Relaxed structures: P-6m2 ZrTe(10-11) on P42/mnm MgF2(101)

4 cells of ZrTe(10-11) on 3 of MgF2(101), with [2-1-1-3] along [10-1]; the film is strained by +1.5% and −3.1% in the plane and +0.8% along its normal. The learned potential PET-MAD placed the film on the substrate, for up to three pairs of terminations. DFT then relaxed up to 6 Å on each side of the interface, with the rest of the substrate held and the rest of the film rigid, and the same atoms of each slab alone.

The interface (96 F, 48 Mg, 20 Te and 20 Zr atoms), relaxed in r2SCAN+rVV10:
184
Lattice="0 5.495 0 -13.759 0 0 0 0 46.08" pbc="T T F"
F -12.851 2.258 7.093
F -8.264 2.258 7.093
F -3.678 2.258 7.093
F -12.378 5.004 7.091
F -7.792 5.004 7.091
F -3.205 5.004 7.091
Mg -13.629 0.723 7.88
Mg -9.043 0.723 7.88
Mg -4.457 0.723 7.88
Mg -11.597 3.471 7.879
Mg -7.01 3.471 7.879
Mg -2.424 3.471 7.879
F -10.572 1.837 8.546
F -5.986 1.837 8.546
F -1.399 1.837 8.546
F -10.069 4.585 8.547
F -5.483 4.585 8.547
F -0.896 4.585 8.547
F -12.857 0.598 9.67
F -8.271 0.598 9.67
F -3.684 0.598 9.67
F -12.369 3.345 9.67
F -7.782 3.345 9.67
F -3.196 3.345 9.67
Mg -11.445 1.75 10.38
Mg -6.859 1.75 10.38
Mg -2.273 1.75 10.38
Mg -9.193 4.497 10.38
Mg -4.607 4.497 10.38
Mg -0.021 4.497 10.38
F -10.568 0.156 11.145
F -5.982 0.156 11.145
F -1.395 0.156 11.145
F -10.07 2.903 11.145
F -5.484 2.903 11.145
F -0.897 2.903 11.145
F -12.371 1.682 12.155
F -7.784 1.682 12.155
F -3.198 1.682 12.155
F -12.854 4.429 12.155
F -8.268 4.429 12.155
F -3.681 4.429 12.155
Mg -11.466 0.093 12.92
Mg -6.88 0.093 12.92
Mg -2.293 0.093 12.92
Mg -9.173 2.84 12.92
Mg -4.586 2.84 12.92
Mg 0 2.84 12.92
F -10.078 1.252 13.684
F -5.491 1.252 13.684
F -0.905 1.252 13.684
F -10.561 3.999 13.684
F -5.975 3.999 13.684
F -1.388 3.999 13.684
F -12.371 0.015 14.681
F -7.784 0.015 14.681
F -3.198 0.015 14.681
F -12.854 2.762 14.681
F -8.268 2.762 14.681
F -3.681 2.762 14.681
Mg -9.173 1.173 15.446
Mg -4.586 1.173 15.446
Mg 0 1.173 15.446
Mg -11.466 3.921 15.446
Mg -6.88 3.921 15.446
Mg -2.293 3.921 15.446
F -10.561 2.332 16.211
F -5.975 2.332 16.211
F -1.388 2.332 16.211
F -10.078 5.08 16.211
F -5.491 5.08 16.211
F -0.905 5.08 16.211
F -12.854 1.095 17.207
F -8.268 1.095 17.207
F -3.681 1.095 17.207
F -12.371 3.842 17.207
F -7.784 3.842 17.207
F -3.198 3.842 17.207
Mg -11.466 2.254 17.972
Mg -6.88 2.254 17.972
Mg -2.293 2.254 17.972
Mg -9.173 5.001 17.972
Mg -4.586 5.001 17.972
Mg 0 5.001 17.972
F -10.561 0.665 18.737
F -5.975 0.665 18.737
F -1.388 0.665 18.737
F -10.078 3.413 18.737
F -5.491 3.413 18.737
F -0.905 3.413 18.737
F -12.371 2.175 19.733
F -7.784 2.175 19.733
F -3.198 2.175 19.733
F -12.854 4.923 19.733
F -8.268 4.923 19.733
F -3.681 4.923 19.733
Mg -11.466 0.587 20.498
Mg -6.88 0.587 20.498
Mg -2.293 0.587 20.498
Mg -9.173 3.334 20.498
Mg -4.586 3.334 20.498
Mg 0 3.334 20.498
F -5.45 1.711 21.232
F -5.983 4.486 21.248
F -10.083 1.747 21.272
F -0.898 1.744 21.289
F -10.582 4.485 21.279
F -1.393 4.479 21.267
F -12.35 0.539 22.293
F -7.786 0.534 22.265
F -3.163 0.503 22.289
F -12.881 3.28 22.302
F -8.318 3.304 22.28
F -3.677 3.252 22.284
Mg -4.579 1.639 23.026
Mg -9.191 1.695 23.038
Mg -6.862 4.436 23.009
Mg -2.279 4.386 23.049
Mg -13.747 1.672 23.065
Mg -11.484 4.424 23.061
F -6.064 2.749 23.621
F -5.441 0.042 23.796
F -0.855 0.042 23.768
F -10.085 0.084 23.817
F -10.62 2.819 23.838
F -1.375 2.795 23.889
F -8.234 1.583 24.775
F -3.78 1.653 24.841
F -7.732 4.358 24.792
F -12.91 1.586 24.927
F -12.371 4.402 24.889
F -3.033 4.386 24.885
Mg -6.801 2.721 25.431
Mg -9.143 5.462 25.523
Mg -4.559 5.436 25.643
Mg -0.142 5.47 25.584
Mg -2.316 2.701 25.658
Mg -11.49 2.772 25.661
F -5.35 3.749 25.958
F -1.726 0.931 26.267
F -6.184 1.081 26.314
F -10.216 1.374 26.344
F -9.808 3.823 26.299
F -0.782 3.86 26.561
Zr -10.01 2.59 28.289
Zr -5.829 0.905 28.453
Te -3.587 2.718 28.548
Zr -13.005 3.777 28.516
Zr -2.751 5.454 28.465
Te -7.158 3.764 28.566
Te -0.111 1.099 28.73
Te -10.604 5.322 28.908
Zr -1.718 2.506 30.834
Zr -5.131 3.891 30.802
Zr -12.054 1.152 30.946
Zr -8.526 5.188 30.869
Te -6.057 1.152 31.296
Te -9.514 2.492 31.253
Te -12.974 3.891 31.35
Te -2.635 5.276 31.304
Zr -4.094 1.151 33.406
Zr -7.534 2.524 33.406
Zr -10.974 3.898 33.406
Zr -0.655 5.272 33.406
Te -11.934 1.168 33.812
Te -1.615 2.541 33.812
Te -5.054 3.915 33.812
Te -8.494 5.289 33.812
Zr -9.972 1.151 36.005
Zr -13.412 2.524 36.005
Zr -3.092 3.898 36.005
Zr -6.532 5.272 36.005
Te -4.036 1.173 36.302
Te -7.476 2.547 36.302
Te -10.915 3.921 36.302
Te -0.596 5.294 36.302
Zr -12.301 0.017 38.259
Zr -1.982 1.391 38.259
Zr -5.422 2.764 38.259
Zr -8.861 4.138 38.259
Te -9.838 1.29 38.997
Te -13.278 2.664 38.997
Te -2.959 4.037 38.997
Te -6.399 5.411 38.997

The strained slab of P-6m2 ZrTe(10-11) alone (20 Te and 20 Zr atoms), relaxed in r2SCAN+rVV10:
40
Lattice="0 5.495 0 -13.759 0 0 0 0 24" pbc="T T F"
Te -0.291 0.889 6.708
Te -3.731 2.263 6.708
Te -7.17 3.636 6.708
Te -10.61 5.01 6.708
Zr -6.252 0.853 6.936
Zr -9.692 2.227 6.936
Zr -13.132 3.601 6.936
Zr -2.813 4.975 6.936
Zr -11.998 1.156 8.989
Zr -1.678 2.53 8.989
Zr -5.118 3.904 8.989
Zr -8.558 5.278 8.989
Te -6.047 1.187 9.653
Te -9.487 2.561 9.653
Te -12.927 3.935 9.653
Te -2.607 5.308 9.653
Zr -4.06 1.212 11.69
Zr -7.5 2.586 11.69
Zr -10.94 3.96 11.69
Zr -0.621 5.334 11.69
Te -11.9 1.229 12.095
Te -1.58 2.603 12.095
Te -5.02 3.977 12.095
Te -8.46 5.351 12.095
Zr -9.938 1.212 14.288
Zr -13.377 2.586 14.288
Zr -3.058 3.96 14.288
Zr -6.498 5.333 14.288
Te -4.002 1.235 14.585
Te -7.441 2.609 14.585
Te -10.881 3.982 14.585
Te -0.562 5.356 14.585
Zr -12.267 0.078 16.543
Zr -1.948 1.452 16.543
Zr -5.388 2.826 16.543
Zr -8.827 4.2 16.543
Te -9.804 1.352 17.28
Te -13.244 2.725 17.28
Te -2.925 4.099 17.28
Te -6.364 5.473 17.28
